Relaxed surfaces of LaNi4Si (Cmmm)

Miller indices refer to the conventional cell with roughly a = 5.1 Å, b = 8.1 Å, c = 3.9 Å. A slab's termination, or an adsorbate's site, needn't be the most stable one. Unless it was free, the lattice is the bulk crystal's, which may come from another functional.

A (110) slab (4 La, 16 Ni and 4 Si atoms), relaxed in LDA with the first 12 atoms held:
24
Lattice="3.9067 0 0 0 4.7769 0 0 0 31.4535" pbc="T T F"
Ni 0 2.317 12.141
Ni 1.953 1.019 12.832
Si 1.953 3.407 12.832
Ni 0 4.497 13.523
La 0 2.037 14.992
Ni 1.953 4.426 14.992
Ni 0 4.354 16.461
Si 1.953 0.668 17.153
Ni 1.953 3.056 17.153
Ni 0 1.758 17.844
Ni 1.953 1.686 19.313
La 0 4.075 19.313
Ni 0 0.161 8.053
Si 1.953 1.356 8.493
Ni 1.953 3.775 8.616
Ni 0 2.468 8.947
Ni 1.953 2.38 10.642
La 0 0.003 10.666
Ni 0 1.593 20.837
Si 1.953 2.668 21.447
Ni 1.953 0.346 21.544
Ni 0 3.819 22.147
Ni 1.953 3.651 23.484
La 0 1.404 23.702

A (010) slab (4 La, 16 Ni and 4 Si atoms), relaxed in LDA with the first 9 atoms held:
24
Lattice="3.9067 0 0 0 5.116 0 0 0 30.4864" pbc="T T F"
Ni 1.953 1.279 12.581
Ni 1.953 3.837 12.581
Ni 0 0 13.307
Si 1.953 0 14.598
La 0 2.558 14.598
Ni 0 0 15.889
Ni 1.953 1.279 16.615
Ni 1.953 3.837 16.615
Ni 0 2.558 17.341
Ni 0 0 8.13
Ni 1.953 1.236 8.696
Ni 1.953 3.88 8.696
Ni 0 2.558 9.065
Si 1.953 2.558 10.54
La 0 0 10.585
Ni 0 2.558 11.809
Si 1.953 2.558 18.614
La 0 0 18.656
Ni 0 2.558 19.936
Ni 1.953 1.327 20.671
Ni 1.953 3.789 20.671
Ni 0 0 21.374
Si 1.953 0 22.547
La 0 2.558 22.681

A (131) slab (12 La, 48 Ni and 12 Si atoms), relaxed in LDA:
72
Lattice="8.6698 0 0 -0.3869 9.1498 0 0 0 27.8374" pbc="T T F"
Ni 0.16 0.502 8.267
La -0.032 3.272 8.621
La 4.146 7.906 8.661
Si 2.262 1.089 8.944
Ni 2.773 3.385 8.937
Ni 5.75 3.457 8.941
Ni 6.931 7.917 8.853
Ni 1.296 7.958 8.888
Ni 6.643 1.111 8.96
Si 6.501 5.649 8.972
Ni 2.085 5.675 8.996
Ni 4.347 1.666 9.731
Ni -0.14 6.253 9.791
Ni 7.131 4.523 10.83
La 4.153 4.571 10.837
Ni 2.579 9.104 10.807
Ni 5.725 0.006 10.878
Ni 2.029 2.267 10.908
Si 6.424 2.312 10.863
Ni 1.221 4.542 10.874
Si 1.917 6.887 10.882
Ni 6.156 6.86 10.888
La 8.276 9.113 10.9
Ni 8.485 2.856 11.874
Ni 3.96 7.444 11.856
Ni 6.987 1.204 12.85
Ni 2.481 5.77 12.835
La 4.138 1.246 12.882
Si 1.867 3.538 12.904
Ni 6.214 3.519 12.89
La 8.281 5.816 12.892
Ni 1.695 8.091 12.905
Si 6.007 8.109 12.912
Ni 1.281 1.253 12.966
Ni 5.407 5.829 12.951
Ni 3.95 4.139 13.906
Ni 8.087 8.727 13.931
Si 1.887 0.179 14.934
Ni 6.21 0.197 14.948
Ni 2.474 2.463 14.872
Ni 1.672 4.775 14.932
Si 6.03 4.757 14.925
Ni 6.631 7.037 14.886
La 3.756 7.05 14.945
Ni 5.438 2.513 14.988
La 8.286 2.471 14.955
Ni 0.886 7.096 15.002
Ni 3.94 0.861 15.963
Ni 8.077 5.422 15.982
Ni 1.726 1.45 16.929
La 3.761 3.753 16.938
Ni 5.881 6.006 16.949
Si 6 1.404 16.975
Ni 6.699 3.71 16.959
Ni 0.788 3.762 17.03
Si 1.451 5.979 16.955
Ni 2.147 8.324 16.963
Ni 4.907 8.343 17.008
La 7.885 8.295 17
Ni 3.507 6.613 18.047
Ni 8.077 2.051 18.106
Ni 1.283 7.192 18.842
Ni 0.982 0.332 18.9
Ni 6.675 0.26 18.897
Si 1.493 2.628 18.893
Ni 5.782 2.605 18.878
Ni 2.071 4.908 18.95
Si 5.537 7.217 18.866
Ni 5.107 4.949 18.985
La 3.786 0.445 19.216
La 7.892 4.961 19.176
Ni 3.594 3.215 19.571

A (041) slab (12 La, 48 Ni and 12 Si atoms), relaxed in LDA:
72
Lattice="9.158 0 0 2.858 9.8247 0 0 0 26.394" pbc="T T F"
La 8.777 0.109 7.933
Ni 4.558 1.336 8.577
Ni 5.963 6.258 8.568
Si 2.312 1.937 8.864
Ni 6.913 2.044 8.904
Ni 7.579 4.404 8.898
Ni 8.331 6.934 8.887
Si 3.769 6.951 8.863
Ni 9.054 9.311 8.897
Ni 9.267 2.688 8.992
Ni 10.671 7.478 8.965
La 4.731 3.954 9.39
La 6.251 8.837 9.449
Ni 9.455 5.232 10.108
Ni 7.925 0.382 10.368
Ni 1.104 0.961 10.507
Ni 1.867 3.489 10.49
Ni 2.562 5.875 10.484
Si 7.113 5.911 10.53
Ni 3.272 8.43 10.497
Si 5.672 1.031 10.565
Ni 3.455 1.659 10.83
Ni 4.889 6.575 10.835
La 8.116 2.996 11.426
La 9.56 7.853 11.384
Ni 3.584 4.294 12.013
Ni 4.99 9.194 12.008
Ni 4.467 0.002 12.267
Ni 5.195 2.519 12.295
Ni 5.906 4.924 12.294
Si 10.486 4.94 12.288
Ni 6.636 7.409 12.271
Si 9.049 0.035 12.359
Ni 8.271 5.599 12.502
Ni 6.787 0.677 12.596
La 2.279 2.012 13.196
La 3.691 6.907 13.198
Ni 8.341 8.243 13.798
Ni 6.857 3.321 13.892
Si 6.079 8.884 14.035
Ni 8.492 1.51 14.123
Si 4.642 3.98 14.106
Ni 9.222 3.996 14.1
Ni 9.933 6.401 14.099
Ni 10.661 8.917 14.127
Ni 2.386 4.626 14.381
Ni 3.838 9.55 14.386
La 5.568 1.066 15.01
La 7.011 5.923 14.968
Ni 1.081 2.345 15.559
Ni 2.515 7.261 15.564
Si 9.456 7.888 15.829
Ni 2.698 0.49 15.897
Ni 3.408 3.045 15.91
Si 8.015 3.008 15.864
Ni 4.103 5.43 15.904
Ni 4.865 7.959 15.887
Ni 7.203 8.537 16.026
Ni 5.673 3.687 16.286
La 8.877 0.083 16.945
La 10.397 4.965 17.004
Ni 4.457 1.441 17.429
Ni 5.861 6.232 17.402
Si 2.201 1.969 17.531
Ni 6.797 1.986 17.507
Ni 7.549 4.515 17.495
Ni 8.215 6.875 17.49
Si 3.658 6.983 17.53
Ni 8.932 9.433 17.497
Ni 9.165 2.661 17.826
Ni 10.57 7.583 17.817
La 6.351 8.81 18.461

A (201) slab (10 La, 40 Ni and 10 Si atoms), relaxed in LDA:
60
Lattice="6.171 0 0 -1.7924 12.2112 0 0 0 26.3403" pbc="T T F"
Si -1.606 12.051 8.105
La 1.521 4.055 8.747
La 0.719 10.023 8.679
Ni 2.004 0.791 8.993
Ni -0.196 1.874 8.98
Ni 4.698 3.964 9.031
Ni 3.46 5.978 9.04
Ni 1.182 6.973 9.031
Ni 3.916 10.093 8.993
Ni 2.513 12.121 9.004
Ni -1.02 7.899 9.053
Si 3.844 2.007 9.869
Si 2.994 8.091 9.907
Ni 2.543 10.133 10.949
Ni 1.79 2.126 10.958
Ni -0.445 3.069 11.039
Ni 3.421 4.021 11.001
La -0.89 6.104 11.046
Ni 0.906 8.247 10.988
Ni -1.33 9.19 11.045
Ni 1.258 12.199 11.036
La 6.154 0.021 11.121
Ni 2.182 6.102 11.06
Si 1.391 4.124 12.051
Si 0.513 10.227 12.067
Ni 1.916 0.057 13.182
Ni 0.612 2.137 13.17
La 3.698 2.137 13.17
Ni 5.48 4.217 13.158
Ni 3.247 5.201 13.187
Ni 0.995 6.166 13.163
Ni -0.284 8.242 13.17
La 2.802 8.242 13.17
Ni 4.609 10.318 13.177
Ni 2.356 11.284 13.153
Si 6.005 0.15 14.289
Si 5.09 6.257 14.273
La 1.241 4.253 15.219
Ni 3.975 0.252 15.339
Ni 1.669 1.204 15.301
Ni 4.345 4.285 15.304
Ni 0.762 7.294 15.296
La 0.322 10.381 15.295
Ni 3.421 10.382 15.28
Ni 5.606 2.148 15.383
Ni 3.06 6.352 15.391
Ni 4.697 8.238 15.352
Si 2.609 8.393 16.433
Si 3.551 2.266 16.472
Ni 2.698 0.309 17.309
Ni 5.391 3.483 17.347
Ni 3.09 4.363 17.336
Ni 1.687 6.392 17.347
Ni 0.452 8.586 17.287
Ni 4.421 9.512 17.309
Ni 2.143 10.507 17.3
Ni 1.42 2.399 17.36
La 5.875 0.219 17.594
La 4.884 6.462 17.661
Si 1.038 4.433 18.235

A (130) slab (10 La, 40 Ni and 10 Si atoms), relaxed in LDA:
60
Lattice="7.8134 0 0 0 8.6698 0 0 0 27.543" pbc="T T F"
Si 5.86 2.426 8.05
Ni 5.86 6.592 8.155
La 3.957 0.018 8.896
La 7.763 0.018 8.896
Ni 0.008 2.935 9.086
Ni 3.899 2.935 9.086
Ni 5.86 4.39 9.095
Ni 0.031 5.694 9.094
Ni 3.875 5.694 9.094
Ni 1.953 4.279 9.234
Ni 1.953 2.06 10.17
Si 1.953 6.395 10.17
Ni 5.86 2.012 10.262
Si 5.86 6.442 10.301
Ni 1.953 8.488 11.233
Ni 0.016 7.071 11.285
Ni 3.891 7.071 11.285
Ni 0.001 1.233 11.396
Ni 3.905 1.233 11.396
La 0.004 4.148 11.427
La 3.903 4.148 11.427
Ni 5.86 8.49 11.357
Si 1.953 1.852 12.544
Si 5.86 1.874 12.622
Ni 1.953 6.244 12.563
Ni 5.86 6.247 12.607
Ni 0.01 2.451 13.695
Ni 3.897 2.451 13.695
Ni 1.953 3.94 13.751
Ni 5.86 3.956 13.792
Ni 3.916 5.445 13.848
Ni 7.804 5.445 13.848
La 0 8.283 13.772
La 3.907 8.283 13.772
Ni 1.953 1.649 14.936
Si 1.953 6.022 14.921
Ni 5.86 1.652 14.98
Si 5.86 6.044 14.999
La 3.911 3.748 16.116
La 7.81 3.748 16.116
Ni 3.908 6.663 16.147
Ni 7.812 6.663 16.147
Ni 1.953 8.076 16.186
Ni 3.922 0.825 16.258
Ni 7.798 0.825 16.258
Ni 5.86 8.078 16.31
Si 1.953 1.454 17.242
Ni 1.953 5.884 17.281
Si 5.86 1.501 17.373
Ni 5.86 5.836 17.373
Ni 5.86 3.617 18.309
Ni 3.938 2.202 18.449
Ni 7.782 2.202 18.449
Ni 1.953 3.506 18.448
Ni 3.915 4.961 18.457
Ni 7.805 4.961 18.457
La 0.051 7.878 18.647
La 3.856 7.878 18.647
Ni 1.953 1.303 19.388
Si 1.953 5.47 19.493

A (221) slab (12 La, 48 Ni and 12 Si atoms), relaxed in LDA:
72
Lattice="9.158 0 0 -2.1254 9.3144 0 0 0 26.9832" pbc="T T F"
La -2.071 9.297 7.939
Ni 3.438 3.168 8.661
Ni 2.323 7.858 8.67
Si 5.724 2.717 8.834
Si 4.618 7.362 8.846
Ni 6.225 0.364 8.886
Ni 1.139 2.526 8.885
Ni 5.081 5.053 8.91
Ni -0.06 7.495 8.89
Ni 7.911 2.046 9.165
Ni 6.828 6.694 9.152
La 2.199 5.355 9.366
La 3.413 0.729 9.623
Ni 6.914 4.152 10.138
Ni 5.777 8.732 10.334
Si -0.114 3.493 10.611
Ni -0.626 5.816 10.609
Ni 0.441 1.111 10.674
Ni 4.529 3.468 10.727
Si -1.183 8.128 10.713
Ni 3.437 8.093 10.733
Ni 2.161 2.893 10.972
Ni 1.109 7.49 10.981
La 6.684 1.547 11.617
La 5.616 6.13 11.598
Ni 1.031 4.873 12.078
Ni 2.071 0.175 12.193
Ni 3.754 1.899 12.536
Si 3.201 4.242 12.525
Ni 7.813 4.227 12.535
Ni 2.697 6.552 12.521
Si 2.155 8.886 12.545
Ni 6.75 8.88 12.571
Ni 5.447 3.605 12.947
Ni 4.403 8.274 12.913
La 0.83 2.326 13.482
La -0.21 6.894 13.501
Ni 4.331 5.615 14.036
Ni 5.375 0.947 14.07
Ni 3.028 0.34 14.412
Si 7.624 0.334 14.439
Ni 1.965 4.994 14.448
Ni 6.024 7.322 14.447
Ni 7.081 2.669 14.462
Si 6.577 4.979 14.458
Ni -1.451 9.046 14.79
Ni -0.41 4.347 14.906
La 4.162 3.09 15.386
La 3.094 7.673 15.366
Ni 8.669 1.73 16.002
Ni 7.617 6.328 16.011
Si 1.803 1.092 16.27
Ni 6.341 1.128 16.25
Ni 5.25 5.753 16.256
Ni 0.179 8.11 16.309
Ni 1.246 3.404 16.374
Si 0.734 5.728 16.372
Ni 4.001 0.489 16.649
Ni 2.864 5.068 16.845
La 6.365 8.491 17.36
La 7.579 3.866 17.617
Ni 2.95 2.527 17.832
Ni 1.867 7.175 17.818
Ni 0.68 1.726 18.093
Si 5.16 1.858 18.137
Ni 4.697 4.167 18.074
Si 4.054 6.504 18.149
Ni -0.519 6.695 18.098
Ni 3.553 8.857 18.098
Ni 7.455 1.362 18.313
Ni 6.341 6.052 18.323
La 0.566 9.238 19.044

A (110) slab (16 La, 64 Ni and 16 Si atoms), relaxed in LDA:
96
Lattice="6.171 0 0 2.449 12.0966 0 0 0 32.9226" pbc="T T F"
La 3.342 7.77 7.887
La 6.956 10.829 7.891
Ni 6.577 7.92 8.05
Ni 3.867 10.702 8.06
Ni 1.389 6.182 9.336
Ni 0.19 0.151 9.373
Ni 5.114 9.24 9.387
Ni 3.815 3.085 9.503
Si 5.99 2.369 9.928
Ni 5.318 6.872 9.881
Ni 4.169 0.836 9.994
Ni 1.673 3.931 10.036
Si 3.496 5.361 9.968
Ni 2.833 9.892 9.997
Si 4.766 11.5 10.002
Si 7.221 8.426 10.074
Ni 1.935 1.614 10.424
Ni 5.594 4.562 10.368
Ni 3.113 7.559 10.657
Ni 6.818 10.632 10.692
Ni 3.053 0.032 12.137
La 3.705 3.032 12.133
Ni 6.768 3.011 12.097
Ni 4.309 5.999 12.116
La 7.335 5.984 12.115
La 0.017 0.032 12.151
Ni 7.993 9.048 12.168
La 4.893 9.057 12.169
Ni 1.788 1.479 13.645
Ni 3.009 7.488 13.607
Ni 6.712 10.552 13.596
Ni 5.485 4.473 13.659
Si 3.87 0.647 14.301
Ni 5.72 2.152 14.296
Si 1.402 3.67 14.298
Ni 3.242 5.173 14.283
Si 5.096 6.687 14.297
Ni 6.939 8.201 14.286
Si 2.619 9.714 14.306
Ni 4.47 11.229 14.299
Ni 3.487 2.851 14.986
Ni 7.186 5.877 14.981
Ni 4.698 8.889 14.998
Ni 8.398 11.917 14.987
La 1.578 1.289 16.46
Ni 4.664 1.291 16.464
Ni 2.188 4.313 16.459
La 5.274 4.315 16.463
La 2.799 7.336 16.461
Ni 5.889 7.336 16.459
Ni 3.412 10.364 16.463
La 6.502 10.364 16.461
Ni 3.365 2.753 17.936
Ni 7.074 5.783 17.936
Ni 4.603 8.811 17.925
Ni 8.285 11.823 17.942
Ni 3.61 0.431 18.64
Si 5.449 1.934 18.625
Ni 1.132 3.452 18.627
Si 2.982 4.956 18.622
Ni 4.831 6.471 18.624
Si 6.682 7.986 18.617
Ni 2.362 9.499 18.636
Si 4.204 11.014 18.626
Ni 1.367 1.131 19.264
Ni 5.064 4.124 19.277
Ni 2.589 7.148 19.326
Ni 6.292 10.212 19.316
La 3.147 2.572 20.79
Ni 6.255 2.593 20.826
Ni 3.799 5.572 20.786
La 6.834 5.572 20.772
La 4.408 8.643 20.753
Ni 7.479 8.652 20.754
Ni 4.991 11.702 20.806
La 8.137 11.716 20.808
Ni 2.483 7.068 22.23
Ni 6.188 10.141 22.266
Ni 4.917 3.99 22.498
Ni 1.258 1.041 22.555
Si 2.08 9.274 22.848
Ni 5.179 1.673 22.886
Ni 2.683 4.767 22.929
Si 4.535 6.2 22.921
Ni 6.468 7.809 22.926
Si 3.356 0.243 22.955
Si 0.862 3.235 22.995
Ni 3.983 10.829 23.042
Ni 3.036 2.518 23.42
Ni 6.662 5.452 23.549
Ni 4.187 8.46 23.536
Ni 7.912 11.519 23.586
Ni 5.434 6.998 24.863
Ni 2.724 9.78 24.873
La 2.345 6.872 25.032
La 5.959 9.931 25.035
